Relaxed structures from a DFT study of the aqueous cleavage of the Si-Si bond of Si(SiH3)(OH)2-SiH3 (a cluster model of silicon) by NH3; 3 further explicit waters

They can include metastable forms and fragments. Learned potentials proposed many of the starting structures.

The reactants' complex (17 H, 1 N, 5 O and 3 Si atoms, singlet), relaxed in B3LYP-D4 in a continuum of water:
26
pbc="F F F"
O -1.313 1.824 -0.199
Si -0.872 0.235 -0.464
O 0.331 -0.262 0.496
Si -0.178 0.026 -2.717
Si -2.852 -0.99 -0.067
N 0.031 -1.144 2.925
O 1.949 -2.268 -0.263
O 0.879 3.451 -0.476
O 2.374 1.435 0.611
H -0.587 2.486 -0.327
H 0.143 -0.757 1.9
H -1.178 0.577 -3.677
H 0.048 -1.398 -3.096
H 1.105 0.751 -2.954
H -2.637 -2.439 -0.345
H -3.986 -0.539 -0.922
H -3.289 -0.874 1.355
H 1.379 -2.971 -0.607
H 0.951 -1.278 3.357
H -0.509 -0.486 3.496
H 1.639 0.754 0.571
H 1.321 -1.538 -0.006
H 1.524 2.783 -0.129
H 1.119 3.574 -1.407
H -0.46 -2.044 2.91
H 3.071 1.09 0.033

The products' complex (17 H, 1 N, 5 O and 3 Si atoms, singlet), relaxed in B3LYP-D4 in a continuum of water:
26
pbc="F F F"
O 0.828 -0.285 -0.512
Si -0.756 0.217 -0.832
O -0.933 1.837 -1.286
Si -2.617 -1.052 -0.133
Si 0.843 -2.931 1.486
N -0.623 1.029 1.056
O 2.76 1.415 0.456
O 1.213 3.553 -0.566
O -0.872 -0.459 -2.424
H 1.192 -0.86 -1.201
H -1.143 1.953 -2.225
H -3.878 -0.35 -0.514
H -2.672 -1.252 1.343
H -2.661 -2.397 -0.768
H -0.104 -3.157 0.369
H 0.404 -1.768 2.293
H 0.86 -4.138 2.353
H -0.445 0.323 1.777
H 0.14 1.712 1.119
H -1.476 1.527 1.326
H 2.208 -2.699 0.958
H 2.13 0.741 0.105
H 0.442 3.026 -0.863
H 1.825 2.876 -0.203
H 3.589 1.258 -0.021
H -0.255 -0.118 -3.091

An intermediate (17 H, 1 N, 5 O and 3 Si atoms, singlet), relaxed in B3LYP-D4 in a continuum of water:
26
pbc="F F F"
O -1.753 -0.845 0.552
Si -0.006 -0.803 0.505
O 0.196 0.676 1.32
Si 0.457 -2.769 1.719
Si 0.136 -0.838 -1.844
N 2.229 -0.607 0.407
O 1.264 2.739 -0.167
O -1.029 2.869 -1.819
O -3.005 1.313 -0.559
H -2.169 -1.03 1.408
H -0.647 1.048 1.622
H -0.764 -3.361 2.335
H 1.05 -3.796 0.817
H 1.443 -2.525 2.81
H 0.739 -2.134 -2.267
H -1.183 -0.715 -2.52
H 1.025 0.238 -2.36
H 2.498 0.248 -0.089
H 2.621 -0.524 1.35
H 2.721 -1.38 -0.051
H 0.934 2.037 0.441
H 1.383 3.521 0.393
H -1.695 2.309 -1.361
H -0.235 2.846 -1.242
H -3.615 0.981 -1.234
H -2.595 0.501 -0.165

An intermediate (17 H, 1 N, 5 O and 3 Si atoms, singlet), relaxed in B3LYP-D4 in a continuum of water:
26
pbc="F F F"
O 1.262 1.108 0.029
Si 1.128 -0.443 -0.436
O -0.349 -1.101 -0.253
Si 2.126 -0.726 -2.533
Si -2.498 0.303 -2.261
N 2.048 -1.415 0.836
O -0.253 1.626 2.156
O -2.657 0.942 1.146
O 0.924 -0.612 3.267
H 0.74 1.408 0.827
H -1.112 -0.667 -0.776
H 2.174 -2.173 -2.864
H 3.503 -0.171 -2.53
H 1.302 -0.014 -3.541
H -3.749 1.168 -2.268
H -2.974 -0.772 -3.226
H -1.664 1.121 -3.236
H 1.975 -2.432 0.701
H 1.656 -1.198 1.795
H 3.052 -1.192 0.867
H -0.275 2.497 2.58
H -1.175 1.447 1.824
H -2.531 0.67 0.202
H -3.333 1.637 1.114
H 0.441 0.202 2.989
H 0.238 -1.215 3.592
